Relaxed structures: P63/mcm Ti5Si3(10-10) on Fm-3m TiC(100)

3 cells of Ti5Si3(10-10) on 12 of TiC(100), with [1-213] along [011]; the film is strained by +2.1% and −3.5% in the plane and +0.6% along its normal. The learned potential PET-MAD placed the film on the substrate, for up to three pairs of terminations. DFT then relaxed up to 6 Å on each side of the interface, with the rest of the substrate held and the rest of the film rigid, and the same atoms of each slab alone.

The interface (72 C, 36 Si and 132 Ti atoms), relaxed in r2SCAN+rVV10:
240
Lattice="9.1767 0 0 0 12.2356 0 0 0 38.4" pbc="T T F"
C -0.001 0 7.184
C 3.058 0 7.184
C 6.117 0 7.184
C -0.001 3.059 7.184
C 3.058 3.059 7.184
C 6.117 3.059 7.184
C -0.001 6.118 7.184
C 3.058 6.118 7.184
C 6.117 6.118 7.184
C -0.001 9.177 7.184
C 3.058 9.177 7.184
C 6.117 9.177 7.184
Ti 1.528 1.53 7.284
Ti 4.587 1.53 7.284
Ti 7.646 1.53 7.284
Ti 1.528 4.589 7.284
Ti 4.587 4.589 7.284
Ti 7.646 4.589 7.284
Ti 1.528 7.648 7.284
Ti 4.587 7.648 7.284
Ti 7.646 7.648 7.284
Ti 1.528 10.707 7.284
Ti 4.587 10.707 7.284
Ti 7.646 10.707 7.284
Ti 3.058 0.002 9.373
Ti 6.117 0.002 9.373
Ti 9.176 0.002 9.373
C 1.528 1.529 9.357
C 4.587 1.529 9.357
C 7.645 1.529 9.357
Ti 3.058 3.061 9.373
Ti 6.117 3.061 9.373
Ti 9.176 3.061 9.373
C 1.528 4.588 9.357
C 4.587 4.588 9.357
C 7.645 4.588 9.357
Ti 3.058 6.12 9.373
Ti 6.117 6.12 9.373
Ti 9.176 6.12 9.373
C 1.528 7.647 9.357
C 4.587 7.647 9.357
C 7.645 7.647 9.357
Ti 3.058 9.178 9.373
Ti 6.117 9.178 9.373
Ti 9.176 9.178 9.373
C 1.528 10.706 9.357
C 4.587 10.706 9.357
C 7.645 10.706 9.357
C 0 -0.001 11.51
C 3.058 -0.001 11.51
C 6.117 -0.001 11.51
Ti 1.528 1.532 11.518
Ti 4.587 1.532 11.518
Ti 7.646 1.532 11.518
C 0 3.058 11.51
C 3.058 3.058 11.51
C 6.117 3.058 11.51
Ti 1.528 4.591 11.518
Ti 4.587 4.591 11.518
Ti 7.646 4.591 11.518
C 0 6.117 11.51
C 3.058 6.117 11.51
C 6.117 6.117 11.51
Ti 1.528 7.649 11.518
Ti 4.587 7.649 11.518
Ti 7.646 7.649 11.518
C 0 9.176 11.51
C 3.058 9.176 11.51
C 6.117 9.176 11.51
Ti 1.528 10.708 11.518
Ti 4.587 10.708 11.518
Ti 7.646 10.708 11.518
Ti 3.059 9.177 13.639
Ti 6.117 9.177 13.637
Ti 9.175 9.178 13.639
Ti 3.057 0.018 13.657
Ti 6.123 0.014 13.669
Ti 9.173 0.014 13.671
C 1.527 1.536 13.688
C 4.59 1.538 13.694
C 7.645 1.53 13.696
Ti 3.06 3.064 13.688
Ti 6.117 3.06 13.687
Ti 9.174 3.054 13.689
C 1.531 4.584 13.687
C 4.589 4.59 13.696
C 7.644 4.581 13.694
Ti 0 6.101 13.657
Ti 3.062 6.105 13.671
Ti 6.111 6.105 13.669
C 1.526 7.644 13.674
C 4.588 7.644 13.672
C 7.647 7.646 13.677
C 1.532 10.711 13.675
C 4.587 10.709 13.677
C 7.646 10.711 13.672
C 3.061 0.008 15.828
Ti 1.524 1.543 15.83
Ti 4.596 1.543 15.834
Ti 1.534 4.576 15.83
Ti 7.639 4.576 15.834
C 9.174 6.111 15.828
Ti 1.53 7.644 15.755
Ti 4.577 7.642 15.782
Ti 7.653 7.642 15.754
C 0.008 9.177 15.802
C 3.051 9.178 15.802
C 6.117 9.177 15.797
Ti 1.529 10.711 15.756
Ti 4.582 10.713 15.752
Ti 7.658 10.713 15.781
Ti 7.647 1.516 15.862
C 9.167 3.049 15.895
C 3.068 3.07 15.895
C 6.117 3.06 15.909
Ti 4.587 4.603 15.861
C 3.048 6.136 15.86
C 6.124 6.134 15.86
C 0.01 12.219 15.861
C 6.11 12.221 15.86
Ti 3.063 0.016 17.847
Ti 9.172 6.103 17.847
Ti 0.025 9.152 17.829
Ti 3.032 9.202 17.83
Ti 6.118 9.177 17.785
Ti 3.014 6.216 17.948
Ti 6.152 6.221 17.926
Ti 0.045 12.137 17.949
Ti 6.084 12.133 17.926
Ti 9.136 3.023 17.997
Ti 3.098 3.096 17.996
Ti 6.117 3.06 17.998
C 1.53 4.599 18.05
C 7.643 1.432 18.091
C 1.528 1.52 18.05
C 4.594 1.496 18.106
C 7.64 4.624 18.107
C 4.591 4.687 18.09
C 4.59 7.708 18.061
C 7.646 10.647 18.061
C 1.457 7.695 18.203
C 7.707 7.709 18.181
C 4.528 10.645 18.192
C 1.602 10.659 18.199
Ti 4.6 8.643 20.015
Ti 7.636 9.715 20.016
Ti 7.645 0.809 20.103
Ti 1.557 1.465 20.076
Ti 1.502 4.655 20.076
Ti 4.591 5.311 20.102
Ti 4.569 1.124 20.217
Ti 7.666 4.996 20.218
Ti 9.156 7.222 20.256
Ti 1.528 9.178 20.275
Ti 3.077 11.133 20.257
Ti 6.121 3.06 20.838
Si 2.687 6.894 20.841
Si 0.372 11.462 20.842
Si 8.878 2.944 20.928
Si 3.358 3.176 20.928
Si 6.497 7.182 20.867
Si 5.738 11.175 20.867
Si 8.785 8.932 22.224
Si 3.449 9.423 22.224
Si 2.67 0.773 22.265
Si 0.388 5.347 22.265
Si 6.447 1.135 22.361
Si 5.786 4.983 22.361
Ti 6.117 9.178 22.56
Ti 9.153 1.047 22.687
Ti 3.08 5.074 22.687
Ti 4.567 7.155 22.685
Ti 7.668 11.201 22.686
Ti 1.529 3.06 22.763
Ti 4.57 2.56 23.249
Ti 7.664 3.56 23.249
Ti 7.645 6.647 23.222
Ti 1.564 7.655 23.156
Ti 1.494 10.7 23.157
Ti 4.589 11.708 23.221
Ti 2.299 0.945 24.811
Si 0.121 2.481 24.847
Si 2.937 3.639 24.847
Ti 0.759 5.176 24.811
Si 3.162 6.577 24.82
Si 6.003 7.754 24.806
Ti 8.444 9.105 24.789
Ti 3.789 9.251 24.789
Si 6.231 10.602 24.805
Si 9.073 11.78 24.82
Ti 6.883 1.052 24.851
Ti 5.351 5.069 24.851
Ti 4.556 2.523 26.456
Ti 7.678 3.598 26.453
Ti 7.615 6.601 26.456
Ti 1.56 7.676 26.453
Ti 1.497 10.68 26.456
Ti 4.619 11.755 26.453
Ti 9.175 1.022 26.953
Ti 1.528 3.061 26.97
Ti 3.058 5.1 26.953
Ti 4.587 7.139 26.97
Ti 6.116 9.179 26.953
Ti 7.646 11.218 26.97
Si 2.622 0.796 27.366
Si 6.551 1.246 27.367
Si 5.681 4.875 27.366
Si 0.434 5.325 27.367
Si 8.74 8.953 27.366
Si 3.493 9.404 27.367
Si 8.758 2.837 28.742
Si 3.473 3.285 28.742
Si 2.64 6.915 28.742
Si 6.532 7.364 28.742
Si 5.699 10.993 28.742
Si 0.414 11.442 28.742
Ti 6.116 3.062 29.111
Ti 9.175 7.14 29.111
Ti 3.057 11.219 29.111
Ti 4.587 1.022 29.2
Ti 7.645 5.1 29.2
Ti 1.528 9.179 29.2
Ti 7.633 0.526 29.695
Ti 1.54 1.514 29.694
Ti 1.516 4.605 29.695
Ti 4.599 5.592 29.694
Ti 4.574 8.683 29.695
Ti 7.658 9.671 29.694
Ti 3.807 3.018 31.18
Ti 8.424 3.108 31.181
Ti 6.866 7.096 31.18
Ti 2.306 7.187 31.181
Ti 0.748 11.175 31.18
Ti 5.365 11.265 31.181
Si 3.092 0.329 31.328
Si 6.083 1.718 31.325
Si 6.151 4.408 31.328
Si 9.142 5.797 31.325
Si 0.033 8.486 31.328
Si 3.024 9.875 31.325

The strained slab of P63/mcm Ti5Si3(10-10) alone (36 Si and 60 Ti atoms), relaxed in r2SCAN+rVV10:
96
Lattice="9.1767 0 0 0 12.2356 0 0 0 25.6" pbc="T T F"
Ti 7.545 0.554 7.202
Ti 1.628 1.487 7.201
Ti 1.427 4.633 7.202
Ti 4.687 5.566 7.201
Ti 4.487 8.711 7.201
Ti 7.746 9.644 7.201
Ti 6.116 3.06 7.593
Ti 7.645 5.099 7.65
Ti 9.175 7.138 7.594
Ti 1.528 9.178 7.649
Ti 3.058 11.217 7.594
Ti 4.587 1.021 7.65
Si 8.757 2.831 7.832
Si 3.475 3.289 7.832
Si 2.64 6.909 7.831
Si 6.534 7.367 7.832
Si 5.699 10.988 7.83
Si 0.416 11.446 7.833
Si 2.627 0.75 9.41
Si 6.546 1.291 9.41
Si 5.686 4.829 9.41
Si 0.428 5.369 9.41
Si 8.745 8.908 9.41
Si 3.487 9.448 9.41
Ti 9.175 1.02 9.715
Ti 1.528 3.06 9.691
Ti 3.057 5.099 9.714
Ti 4.587 7.138 9.691
Ti 6.116 9.178 9.714
Ti 7.645 11.217 9.691
Ti 4.531 2.527 10.268
Ti 7.701 3.593 10.267
Ti 7.59 6.605 10.268
Ti 1.583 7.671 10.267
Ti 1.472 10.684 10.268
Ti 4.642 11.75 10.266
Ti 2.278 0.952 11.899
Ti 6.894 1.089 11.9
Si 0.139 2.501 11.881
Si 2.916 3.619 11.881
Ti 5.337 5.031 11.899
Ti 0.776 5.168 11.9
Si 3.198 6.58 11.881
Si 5.975 7.698 11.881
Ti 8.396 9.109 11.899
Ti 3.835 9.246 11.9
Si 6.257 10.658 11.881
Si 9.033 11.776 11.881
Ti 4.554 2.523 13.518
Ti 7.676 3.597 13.515
Ti 7.613 6.601 13.518
Ti 1.558 7.676 13.515
Ti 1.495 10.68 13.518
Ti 4.617 11.754 13.515
Ti 9.174 1.021 14.015
Ti 1.526 3.061 14.032
Ti 3.056 5.1 14.015
Ti 4.585 7.139 14.032
Ti 6.115 9.178 14.015
Ti 7.644 11.218 14.032
Si 2.62 0.796 14.428
Si 6.55 1.246 14.428
Si 5.679 4.875 14.428
Si 0.432 5.325 14.428
Si 8.738 8.953 14.428
Si 3.491 9.403 14.428
Si 8.756 2.836 15.804
Si 3.471 3.285 15.804
Si 2.638 6.915 15.804
Si 6.53 7.364 15.804
Si 5.697 10.993 15.804
Si 0.412 11.442 15.804
Ti 6.114 3.062 16.173
Ti 9.173 7.14 16.173
Ti 3.055 11.219 16.173
Ti 4.585 1.022 16.261
Ti 7.644 5.1 16.261
Ti 1.526 9.179 16.261
Ti 7.632 0.526 16.757
Ti 1.539 1.513 16.756
Ti 1.514 4.604 16.757
Ti 4.598 5.592 16.756
Ti 4.573 8.683 16.757
Ti 7.657 9.671 16.756
Ti 3.805 3.018 18.242
Ti 8.422 3.108 18.242
Ti 6.864 7.096 18.242
Ti 2.305 7.186 18.242
Ti 0.747 11.175 18.242
Ti 5.364 11.265 18.242
Si 3.09 0.329 18.39
Si 6.082 1.718 18.387
Si 6.149 4.408 18.39
Si 9.14 5.796 18.387
Si 0.031 8.486 18.39
Si 3.023 9.875 18.387

The interface (72 C, 36 Si and 132 Ti atoms), relaxed in r2SCAN+rVV10:
240
Lattice="9.1767 0 0 0 12.2356 0 0 0 38.4" pbc="T T F"
C -0.001 0 7.145
C 3.058 0 7.145
C 6.117 0 7.145
C -0.001 3.059 7.145
C 3.058 3.059 7.145
C 6.117 3.059 7.145
C -0.001 6.118 7.145
C 3.058 6.118 7.145
C 6.117 6.118 7.145
C -0.001 9.177 7.145
C 3.058 9.177 7.145
C 6.117 9.177 7.145
Ti 1.528 1.53 7.245
Ti 4.587 1.53 7.245
Ti 7.646 1.53 7.245
Ti 1.528 4.589 7.245
Ti 4.587 4.589 7.245
Ti 7.646 4.589 7.245
Ti 1.528 7.648 7.245
Ti 4.587 7.648 7.245
Ti 7.646 7.648 7.245
Ti 1.528 10.707 7.245
Ti 4.587 10.707 7.245
Ti 7.646 10.707 7.245
Ti 3.058 0.002 9.335
Ti 6.117 0.002 9.335
Ti 9.176 0.002 9.335
C 1.528 1.529 9.318
C 4.587 1.529 9.318
C 7.645 1.529 9.318
Ti 3.058 3.061 9.335
Ti 6.117 3.061 9.335
Ti 9.176 3.061 9.335
C 1.528 4.588 9.318
C 4.587 4.588 9.318
C 7.645 4.588 9.318
Ti 3.058 6.12 9.335
Ti 6.117 6.12 9.335
Ti 9.176 6.12 9.335
C 1.528 7.647 9.318
C 4.587 7.647 9.318
C 7.645 7.647 9.318
Ti 3.058 9.178 9.335
Ti 6.117 9.178 9.335
Ti 9.176 9.178 9.335
C 1.528 10.706 9.318
C 4.587 10.706 9.318
C 7.645 10.706 9.318
C 0 -0.001 11.471
C 3.058 -0.001 11.471
C 6.117 -0.001 11.471
Ti 1.528 1.532 11.479
Ti 4.587 1.532 11.479
Ti 7.646 1.532 11.479
C 0 3.058 11.471
C 3.058 3.058 11.471
C 6.117 3.058 11.471
Ti 1.528 4.591 11.479
Ti 4.587 4.591 11.479
Ti 7.646 4.591 11.479
C 0 6.117 11.471
C 3.058 6.117 11.471
C 6.117 6.117 11.471
Ti 1.528 7.649 11.479
Ti 4.587 7.649 11.479
Ti 7.646 7.649 11.479
C 0 9.176 11.471
C 3.058 9.176 11.471
C 6.117 9.176 11.471
Ti 1.528 10.708 11.479
Ti 4.587 10.708 11.479
Ti 7.646 10.708 11.479
Ti 6.117 0 13.637
Ti 9.166 -0.001 13.622
Ti 6.118 3.046 13.614
Ti 3.064 3.053 13.604
Ti 9.171 3.052 13.611
Ti 3.063 6.126 13.611
Ti 6.116 6.132 13.614
Ti 9.171 6.125 13.604
Ti 3.068 9.179 13.622
Ti 6.117 9.178 13.637
Ti 9.167 9.184 13.613
C 1.529 10.707 13.63
C 4.592 10.701 13.647
C 7.642 10.713 13.647
Ti 3.068 12.23 13.613
C 1.526 1.537 13.655
C 4.586 1.53 13.651
C 7.646 1.536 13.657
C 1.529 4.589 13.654
C 4.583 4.59 13.654
C 7.651 4.588 13.654
C 1.532 7.642 13.655
C 4.588 7.643 13.657
C 7.648 7.649 13.651
Ti 1.528 1.546 15.708
Ti 1.529 4.589 15.695
Ti 4.578 4.592 15.697
Ti 7.656 4.586 15.697
Ti 1.53 7.632 15.708
Ti 1.529 10.707 15.73
C 0.002 0.025 15.806
C 3.055 0.004 15.777
Ti 4.587 1.526 15.77
Ti 7.644 1.548 15.794
C 3.042 3.073 15.827
C 6.111 3.082 15.797
C 0.015 6.105 15.827
C 6.123 6.096 15.797
Ti 4.59 7.63 15.794
Ti 7.647 7.652 15.77
C 0.002 9.173 15.777
C 3.055 9.152 15.806
Ti 4.615 10.685 15.787
Ti 7.619 10.729 15.787
C 6.111 0.014 15.863
C 0.018 3.08 15.877
C 3.04 6.097 15.877
C 6.123 9.164 15.863
Ti 6.088 3.069 17.828
Ti 6.146 6.109 17.828
Ti 3.035 9.183 17.845
Ti 9.164 9.268 17.772
Ti 3.07 12.145 17.772
Ti 0.022 12.23 17.845
Ti 3.134 3.021 17.88
Ti 9.1 6.156 17.88
C 1.529 10.707 17.922
C 4.572 10.662 17.944
C 7.662 10.751 17.944
Ti 6.086 0.025 18.015
Ti 9.133 3.015 17.994
Ti 3.102 6.163 17.994
Ti 6.149 9.153 18.015
C 4.524 1.542 18.096
C 7.649 1.586 18.061
C 4.585 7.592 18.062
C 7.71 7.636 18.096
C 1.539 1.526 18.539
C 1.518 7.652 18.539
C 4.577 4.475 18.585
C 7.657 4.702 18.585
C 1.529 4.589 18.868
Si 4.191 10.593 19.808
Si 8.043 10.82 19.808
Si 7.183 2.086 19.892
Si 1.771 2.911 19.943
Si 1.286 6.267 19.943
Si 5.051 7.091 19.892
Ti 1.529 10.707 20.067
Ti 3.006 0.723 20.217
Ti 4.68 2.538 20.176
Ti 6.117 4.589 20.232
Ti 7.554 6.638 20.176
Ti 0.051 8.454 20.216
Ti 0.185 1.044 20.534
Ti 8.96 4.236 20.479
Ti 3.274 4.942 20.48
Ti 2.873 8.134 20.533
Ti 6.045 9.287 21.182
Ti 6.189 12.126 21.183
Si 1.418 9.236 22.31
Si 1.639 12.176 22.311
Si 4.407 1.141 22.386
Ti 6.92 2.455 22.381
Ti 2.243 2.648 22.389
Si 4.698 3.997 22.367
Si 7.536 5.18 22.367
Ti 0.814 6.529 22.389
Ti 5.314 6.722 22.381
Si 7.827 8.036 22.386
Ti 3.791 10.655 22.365
Ti 8.443 10.758 22.365
Ti 0.014 1.024 23.973
Ti 9.136 4.055 24.011
Ti 3.097 5.121 24.011
Ti 3.043 8.152 23.973
Ti 6.179 9.206 24.006
Ti 6.055 12.206 24.006
Ti 3.043 0.511 24.519
Ti 4.577 2.561 24.517
Ti 6.117 4.588 24.502
Ti 7.657 6.617 24.517
Ti 0.015 8.665 24.519
Ti 1.528 10.706 24.471
Si 7.205 2.306 24.913
Si 1.97 2.792 24.913
Si 1.087 6.384 24.913
Si 5.029 6.871 24.913
Si 4.146 10.463 24.913
Si 8.088 10.949 24.913
Si 1.087 0.268 26.308
Si 5.029 0.752 26.308
Si 4.146 4.347 26.308
Si 8.088 4.831 26.308
Si 7.205 8.425 26.308
Si 1.97 8.909 26.308
Ti 7.647 0.51 26.713
Ti 9.175 2.55 26.683
Ti 1.529 4.588 26.713
Ti 3.057 6.628 26.683
Ti 4.588 8.667 26.713
Ti 6.116 10.707 26.683
Ti 3.028 2.013 27.219
Ti 6.148 3.082 27.22
Ti 6.087 6.091 27.219
Ti 0.03 7.161 27.22
Ti 9.146 10.17 27.219
Ti 3.089 11.239 27.22
Ti 0.777 0.407 28.806
Ti 5.339 0.611 28.807
Si 7.767 1.988 28.847
Si 1.409 3.113 28.846
Ti 3.836 4.486 28.806
Ti 8.398 4.689 28.807
Si 1.649 6.066 28.847
Si 4.468 7.191 28.846
Ti 6.894 8.564 28.806
Ti 2.28 8.768 28.807
Si 4.708 10.145 28.847
Si 7.526 11.27 28.846
Ti 3.013 2.03 30.5
Ti 6.171 3.081 30.499
Ti 6.072 6.108 30.5
Ti 0.054 7.16 30.499
Ti 9.131 10.187 30.5
Ti 3.112 11.238 30.499
Ti 7.644 0.514 31.006
Ti 9.175 2.555 30.972
Ti 1.526 4.592 31.006
Ti 3.057 6.633 30.972
Ti 4.585 8.671 31.006
Ti 6.116 10.712 30.972
Si 1.067 0.269 31.359
Si 5.053 0.764 31.362
Si 4.126 4.348 31.359
Si 8.111 4.843 31.362
Si 7.185 8.426 31.359
Si 1.994 8.921 31.362

The strained slab of P63/mcm Ti5Si3(10-10) alone (36 Si and 60 Ti atoms), relaxed in r2SCAN+rVV10:
96
Lattice="9.1767 0 0 0 12.2356 0 0 0 25.6" pbc="T T F"
Si 7.191 2.3 7.028
Si 1.984 2.798 7.028
Si 1.073 6.379 7.028
Si 5.042 6.877 7.027
Si 4.132 10.457 7.028
Si 8.101 10.955 7.027
Ti 3.058 0.51 7.447
Ti 4.588 2.548 7.375
Ti 6.117 4.589 7.448
Ti 7.646 6.626 7.375
Ti -0.001 8.668 7.448
Ti 1.528 10.705 7.375
Ti 0.044 1.045 7.92
Ti 9.132 4.052 7.922
Ti 3.102 5.124 7.92
Ti 3.014 8.131 7.921
Ti 6.162 9.202 7.919
Ti 6.073 12.209 7.92
Si 4.48 1.081 9.546
Si 4.695 4.016 9.546
Si 7.538 5.16 9.546
Si 7.754 8.094 9.545
Si 1.421 9.239 9.546
Si 1.636 12.172 9.545
Ti 6.875 2.472 9.588
Ti 2.299 2.624 9.589
Ti 0.757 6.551 9.588
Ti 5.358 6.704 9.588
Ti 3.817 10.629 9.588
Ti 8.416 10.782 9.588
Ti 0.031 1.046 11.187
Ti 9.143 4.05 11.187
Ti 3.09 5.124 11.186
Ti 3.025 8.129 11.187
Ti 6.149 9.203 11.186
Ti 6.084 12.207 11.186
Ti 3.058 0.509 11.702
Ti 4.587 2.548 11.692
Ti 6.117 4.587 11.703
Ti 7.646 6.627 11.692
Ti -0.001 8.666 11.702
Ti 1.528 10.705 11.692
Si 7.204 2.304 12.105
Si 1.97 2.791 12.105
Si 1.086 6.383 12.105
Si 5.028 6.87 12.105
Si 4.145 10.461 12.105
Si 8.087 10.948 12.105
Si 1.087 0.267 13.501
Si 5.028 0.751 13.501
Si 4.145 4.346 13.501
Si 8.087 4.829 13.501
Si 7.204 8.424 13.501
Si 1.969 8.908 13.501
Ti 7.646 0.508 13.905
Ti 9.174 2.549 13.875
Ti 1.529 4.587 13.905
Ti 3.056 6.627 13.875
Ti 4.588 8.666 13.905
Ti 6.115 10.706 13.875
Ti 3.028 2.012 14.411
Ti 6.147 3.081 14.412
Ti 6.087 6.09 14.411
Ti 0.029 7.159 14.412
Ti 9.146 10.169 14.411
Ti 3.088 11.238 14.412
Ti 0.776 0.406 15.998
Ti 5.338 0.61 16
Si 7.767 1.986 16.039
Si 1.408 3.112 16.038
Ti 3.835 4.484 15.998
Ti 8.397 4.688 16
Si 1.649 6.065 16.039
Si 4.467 7.19 16.038
Ti 6.894 8.563 15.998
Ti 2.279 8.767 16
Si 4.708 10.143 16.039
Si 7.526 11.269 16.038
Ti 3.012 2.028 17.692
Ti 6.171 3.08 17.691
Ti 6.071 6.107 17.692
Ti 0.053 7.159 17.691
Ti 9.13 10.185 17.692
Ti 3.112 11.237 17.691
Ti 7.644 0.513 18.198
Ti 9.174 2.554 18.164
Ti 1.526 4.591 18.198
Ti 3.057 6.632 18.164
Ti 4.585 8.67 18.198
Ti 6.115 10.711 18.164
Si 1.067 0.268 18.551
Si 5.052 0.763 18.554
Si 4.126 4.346 18.551
Si 8.111 4.841 18.554
Si 7.185 8.425 18.551
Si 1.993 8.92 18.554

The interface (72 C, 36 Si and 132 Ti atoms), relaxed in r2SCAN+rVV10:
240
Lattice="9.1767 0 0 0 12.2356 0 0 0 38.4" pbc="T T F"
C -0.001 0 7.23
C 3.058 0 7.23
C 6.117 0 7.23
C -0.001 3.059 7.23
C 3.058 3.059 7.23
C 6.117 3.059 7.23
C -0.001 6.118 7.23
C 3.058 6.118 7.23
C 6.117 6.118 7.23
C -0.001 9.177 7.23
C 3.058 9.177 7.23
C 6.117 9.177 7.23
Ti 1.528 1.53 7.331
Ti 4.587 1.53 7.331
Ti 7.646 1.53 7.331
Ti 1.528 4.589 7.331
Ti 4.587 4.589 7.331
Ti 7.646 4.589 7.331
Ti 1.528 7.648 7.331
Ti 4.587 7.648 7.331
Ti 7.646 7.648 7.331
Ti 1.528 10.707 7.331
Ti 4.587 10.707 7.331
Ti 7.646 10.707 7.331
Ti 3.058 0.002 9.42
Ti 6.117 0.002 9.42
Ti 9.176 0.002 9.42
C 1.528 1.529 9.403
C 4.587 1.529 9.403
C 7.645 1.529 9.403
Ti 3.058 3.061 9.42
Ti 6.117 3.061 9.42
Ti 9.176 3.061 9.42
C 1.528 4.588 9.403
C 4.587 4.588 9.403
C 7.645 4.588 9.403
Ti 3.058 6.12 9.42
Ti 6.117 6.12 9.42
Ti 9.176 6.12 9.42
C 1.528 7.647 9.403
C 4.587 7.647 9.403
C 7.645 7.647 9.403
Ti 3.058 9.178 9.42
Ti 6.117 9.178 9.42
Ti 9.176 9.178 9.42
C 1.528 10.706 9.403
C 4.587 10.706 9.403
C 7.645 10.706 9.403
C 0 -0.001 11.556
C 3.058 -0.001 11.556
C 6.117 -0.001 11.556
Ti 1.528 1.532 11.564
Ti 4.587 1.532 11.564
Ti 7.646 1.532 11.564
C 0 3.058 11.556
C 3.058 3.058 11.556
C 6.117 3.058 11.556
Ti 1.528 4.591 11.564
Ti 4.587 4.591 11.564
Ti 7.646 4.591 11.564
C 0 6.117 11.556
C 3.058 6.117 11.556
C 6.117 6.117 11.556
Ti 1.528 7.649 11.564
Ti 4.587 7.649 11.564
Ti 7.646 7.649 11.564
C 0 9.176 11.556
C 3.058 9.176 11.556
C 6.117 9.176 11.556
Ti 1.528 10.708 11.564
Ti 4.587 10.708 11.564
Ti 7.646 10.708 11.564
Ti 0.004 -0.001 13.72
Ti 3.056 0.007 13.726
Ti 6.115 0.006 13.716
C 1.528 1.527 13.742
C 4.589 1.534 13.742
Ti 0.001 3.054 13.717
Ti 3.061 3.053 13.726
Ti 6.113 3.061 13.72
C 1.528 4.579 13.727
C 4.589 4.583 13.73
C 7.644 4.586 13.728
Ti -0.001 6.11 13.696
Ti 3.059 6.111 13.695
Ti 6.114 6.11 13.705
C 1.53 7.647 13.713
C 4.586 7.649 13.713
C 7.647 7.648 13.723
Ti 0.002 9.186 13.705
Ti 3.058 9.185 13.695
Ti 6.117 9.186 13.695
C 1.527 10.713 13.73
C 4.589 10.717 13.726
C 7.649 10.71 13.728
C 7.647 1.53 13.758
Ti 1.54 4.559 15.846
Ti 4.595 7.642 15.81
Ti 7.647 7.648 15.802
Ti 1.523 7.653 15.81
Ti 4.577 10.736 15.846
C 3.055 0.012 15.935
C 6.131 0.015 15.909
Ti 1.53 1.513 15.89
Ti 4.587 1.546 15.89
Ti 7.647 1.53 15.853
C 3.062 3.047 15.935
C 9.163 3.045 15.909
C 6.123 3.07 15.934
Ti 4.588 4.592 15.859
Ti 7.636 4.594 15.854
C 0.002 6.123 15.851
C 3.059 6.116 15.858
C 6.115 6.132 15.898
C 0.002 9.162 15.898
C 3.058 9.179 15.857
C 6.115 9.172 15.851
Ti 1.529 10.703 15.859
Ti 7.657 10.701 15.854
C 9.171 12.224 15.934
Ti 0.006 3.106 17.946
Ti 0.019 6.131 17.852
Ti 3.04 6.118 17.861
Ti 3.077 9.176 17.86
Ti 6.098 9.164 17.852
Ti 6.111 12.189 17.946
Ti 3.051 0.014 18.048
Ti 3.066 3.045 18.048
Ti 6.091 3.193 18.01
C 1.515 4.574 18.038
Ti 6.125 6.185 17.982
Ti 9.169 9.11 17.981
C 4.602 10.721 18.037
Ti 0.027 12.102 18.01
C 4.572 4.647 18.141
C 7.668 4.669 18.115
C 1.556 7.602 18.06
C 4.561 7.692 18.059
C 1.546 10.648 18.141
C 7.626 10.625 18.114
C 1.496 1.499 18.154
C 4.621 1.56 18.154
C 7.647 7.648 18.2
C 7.647 1.529 18.487
Si 1.538 4.251 19.936
Si 1.55 7.267 19.929
Si 4.57 8.025 19.928
Si 4.581 11.04 19.935
Si 7.656 0.263 20.143
Si 7.64 2.793 20.143
Ti 8.047 5.48 20.143
Ti 7.25 9.812 20.142
Ti 0.984 1.482 20.178
Ti 5.136 1.574 20.177
Ti 4.202 5.203 20.159
Ti 1.916 10.089 20.159
Ti 3.084 0.007 21.701
Ti 3.035 3.048 21.701
Ti 6.09 7.09 21.73
Ti 0.029 8.2 21.73
Ti 6.132 4.056 21.779
Ti 9.163 11.235 21.78
Ti 0.013 3.587 22.096
Ti 1.515 5.632 22.079
Ti 3.06 7.646 22.077
Ti 4.604 9.658 22.078
Ti 6.106 11.704 22.096
Ti 7.648 1.528 22.307
Si 1.122 1.34 22.695
Si 4.997 1.716 22.694
Si 4.133 5.375 22.679
Si 8.091 5.837 22.656
Si 7.205 9.454 22.655
Si 1.986 9.915 22.679
Si 7.247 3.361 24.044
Si 1.961 3.825 23.989
Si 1.109 7.4 23.992
Si 5.01 7.891 23.992
Si 4.159 11.466 23.989
Si 8.049 11.929 24.045
Ti 3.06 1.527 24.443
Ti 4.593 3.565 24.447
Ti 6.115 5.614 24.43
Ti 7.648 7.645 24.435
Ti 0.005 9.677 24.43
Ti 1.526 11.725 24.447
Ti 9.161 5.087 24.945
Ti 3.087 6.142 24.949
Ti 3.032 9.148 24.949
Ti 6.135 10.203 24.945
Ti 6.088 0.984 24.97
Ti 0.032 2.07 24.97
Si 1.673 0.972 26.567
Si 4.447 2.084 26.567
Ti 6.879 3.471 26.568
Ti 2.3 3.66 26.568
Si 4.732 5.05 26.567
Si 7.506 6.163 26.567
Ti 0.761 7.549 26.568
Ti 5.359 7.739 26.568
Si 7.791 9.129 26.567
Si 1.388 10.242 26.567
Ti 3.82 11.628 26.568
Ti 8.418 11.817 26.568
Ti 6.072 0.987 28.157
Ti 0.048 2.068 28.158
Ti 9.131 5.065 28.157
Ti 3.107 6.146 28.158
Ti 3.013 9.144 28.157
Ti 6.166 10.225 28.158
Ti 4.589 3.567 28.71
Ti 7.648 7.646 28.71
Ti 1.53 11.724 28.71
Ti 3.059 1.528 28.762
Ti 6.118 5.606 28.762
Ti 0.001 9.685 28.762
Si 7.218 3.296 29.06
Si 1.962 3.838 29.058
Si 1.1 7.375 29.06
Si 5.02 7.917 29.058
Si 4.159 11.453 29.06
Si 8.079 11.996 29.058
Si 1.086 1.27 30.583
Si 5.037 1.786 30.577
Si 4.145 5.348 30.583
Si 8.096 5.864 30.577
Si 7.204 9.427 30.583
Si 1.978 9.943 30.577
Ti 0.001 3.567 30.801
Ti 3.06 7.646 30.801
Ti 6.119 11.724 30.801
Ti 7.65 1.526 30.885
Ti 1.532 5.604 30.885
Ti 4.591 9.683 30.885
Ti 2.958 3.057 31.26
Ti 6.223 4.076 31.263
Ti 6.017 7.136 31.26
Ti 0.106 8.155 31.263
Ti 9.075 11.214 31.26
Ti 3.165 12.233 31.263
